Relaxed structures from a DFT study of interstitial Na at the intrinsic stacking fault on (111) in InAs (F-43m)

They can include metastable forms, forms that only their symmetry keeps from distorting, and reference structures, such as a clean host or a free molecule. Many lattices were held, and may come from another functional. Learned potentials proposed many of the starting structures, and made any amorphous part.

A periodic cell with the fault and a point defect at one site (96 As, 96 In and 1 Na atoms, charge +1), relaxed in r2SCAN:
193
Lattice="13.0058 -7.5089 0 0 15.0178 0 0 0 28.3332" pbc="T T T"
In 6.51 -3.752 0.002
In 10.844 -3.751 0
In 0.005 0.004 -0.001
In 4.341 0.004 -0.002
In 8.678 0.003 0
In 2.173 3.759 -0.002
In 6.507 3.758 0.002
In 10.841 3.757 0
In 0.005 7.515 0.002
In 4.341 7.516 0
In 8.673 7.512 0
In 2.173 11.268 0
As 0.004 0.004 2.65
As 4.339 0.004 2.648
As 8.675 0.003 2.65
As 2.172 3.758 2.648
As 10.842 3.758 2.65
As 4.339 7.513 2.65
As 8.674 7.512 2.65
As 6.507 -3.751 2.651
As 10.843 -3.751 2.65
As 6.506 3.758 2.651
As 0.004 7.513 2.651
As 2.172 11.268 2.65
In 8.675 -5.003 3.53
In 2.172 -1.247 3.531
In 6.507 -1.247 3.529
In 10.842 -1.248 3.53
In 0.005 2.507 3.531
In 4.338 2.506 3.531
In 8.675 2.506 3.53
In 2.172 6.261 3.529
In 6.507 6.261 3.53
In 10.842 6.261 3.529
In 0.004 10.016 3.53
In 4.339 10.016 3.53
As 8.675 -5.003 6.182
As 2.172 -1.248 6.184
As 6.507 -1.248 6.182
As 10.842 -1.248 6.183
As 0.005 2.506 6.184
As 4.339 2.506 6.184
As 8.675 2.506 6.183
As 2.172 6.26 6.182
As 6.507 6.26 6.183
As 10.843 6.261 6.182
As 0.004 10.015 6.183
As 4.34 10.015 6.182
In 10.842 -6.254 7.059
In 4.34 -2.5 7.059
In 8.675 -2.499 7.059
In 2.172 1.255 7.064
In 6.508 1.254 7.06
In 10.843 1.255 7.06
In 0.005 5.009 7.06
In 4.34 5.009 7.059
In 8.676 5.01 7.059
In 2.172 8.763 7.059
In 6.508 8.763 7.06
In 0.005 12.518 7.06
As 10.84 -6.255 9.714
As 4.34 -2.503 9.714
As 8.674 -2.501 9.713
As 2.172 1.253 9.72
As 6.509 1.254 9.714
As 10.842 1.254 9.714
As 0.003 5.01 9.714
As 4.34 5.01 9.714
As 8.675 5.008 9.713
As 2.171 8.762 9.713
As 6.507 8.762 9.714
As 0.003 12.515 9.714
In 6.509 -3.753 10.595
In 10.842 -3.752 10.593
In 0 0 10.591
In 4.344 0 10.591
In 8.677 0.001 10.596
In 2.172 3.761 10.591
In 6.508 3.757 10.593
In 10.841 3.756 10.595
In 0.004 7.513 10.595
In 4.339 7.513 10.595
In 8.673 7.51 10.595
In 2.172 11.265 10.593
As 6.511 -3.756 13.26
As 10.839 -3.752 13.258
As 4.352 -0.006 13.259
As 8.678 -0.001 13.26
As 2.172 3.77 13.259
As 6.511 3.758 13.258
As 10.839 3.753 13.26
As 0.004 7.514 13.26
As 4.339 7.514 13.26
As 8.671 7.508 13.26
As 12.997 7.503 13.259
As 2.172 11.26 13.258
In 10.833 -6.252 14.135
In 8.673 -2.502 14.146
In 13.001 -2.496 14.135
In 2.171 1.252 14.07
In 6.516 1.257 14.135
In 10.842 1.252 14.146
In 4.348 5.012 14.135
In 8.676 5.008 14.146
In 2.171 8.76 14.146
In 6.506 8.761 14.146
In 0.003 12.506 14.135
In 4.34 12.506 14.135
As 8.679 -2.504 16.813
As 12.99 -2.482 16.803
As 2.174 1.253 16.752
As 6.537 1.262 16.802
As 10.844 1.253 16.812
As 4.363 5.028 16.802
As 8.674 5.006 16.812
As 2.173 8.766 16.813
As 6.509 8.762 16.812
As 10.816 8.771 16.802
As -0.001 12.487 16.802
As 4.347 12.487 16.802
In 4.407 -0.036 17.648
In 2.174 3.832 17.648
In 12.947 7.473 17.648
In 6.522 -3.761 17.7
In 10.843 -3.752 17.702
In 8.69 -0.007 17.699
In 10.831 3.749 17.7
In 6.511 3.757 17.702
In 0.006 7.526 17.7
In 4.341 7.526 17.699
In 8.663 7.503 17.7
In 2.173 11.263 17.702
Na 2.174 1.254 19.472
As 10.818 -3.737 20.356
As 4.394 -0.028 20.38
As 8.685 0.008 20.354
As 13.002 0.007 20.355
As 10.845 3.747 20.355
As 2.174 3.817 20.38
As 6.537 3.773 20.356
As 4.351 7.515 20.354
As 8.669 7.517 20.355
As 12.961 7.482 20.38
As 2.174 11.236 20.356
As 6.508 11.255 20.355
In 12.949 -4.966 21.304
In 6.571 -1.285 21.278
In 10.843 -1.24 21.26
In 4.407 2.543 21.303
In 8.685 2.502 21.26
In 10.784 6.225 21.279
In 2.174 6.332 21.278
In 6.51 6.269 21.26
In -0.001 10.01 21.26
In 4.349 10.009 21.26
In 8.67 10.01 21.26
In 2.175 13.696 21.304
As 8.673 -5.002 23.908
As 2.174 -1.255 23.937
As 6.511 -1.25 23.92
As 10.841 -1.246 23.909
As 0 2.51 23.937
As 4.348 2.51 23.936
As 8.68 2.508 23.908
As 2.173 6.264 23.92
As 6.511 6.263 23.908
As 10.842 6.26 23.921
As 0.005 10.012 23.908
As 4.341 10.012 23.908
In 10.831 -6.254 24.806
In 4.348 -2.51 24.806
In 8.681 -2.502 24.803
In 2.174 1.255 24.801
In 6.522 1.254 24.805
In 10.844 1.255 24.8
In 0 5.021 24.806
In 4.347 5.021 24.806
In 8.672 5.007 24.803
In 2.173 8.769 24.803
In 6.509 8.764 24.799
In -0.001 12.508 24.806
As 2.173 1.255 27.448
As 10.843 1.255 27.448
As 6.508 8.765 27.448
As 10.841 -6.255 27.452
As 4.342 -2.5 27.452
As 8.676 -2.5 27.45
As 6.51 1.255 27.452
As 0.005 5.012 27.452
As 4.341 5.012 27.452
As 8.674 5.009 27.451
As 2.172 8.766 27.45
As 0.003 12.518 27.452
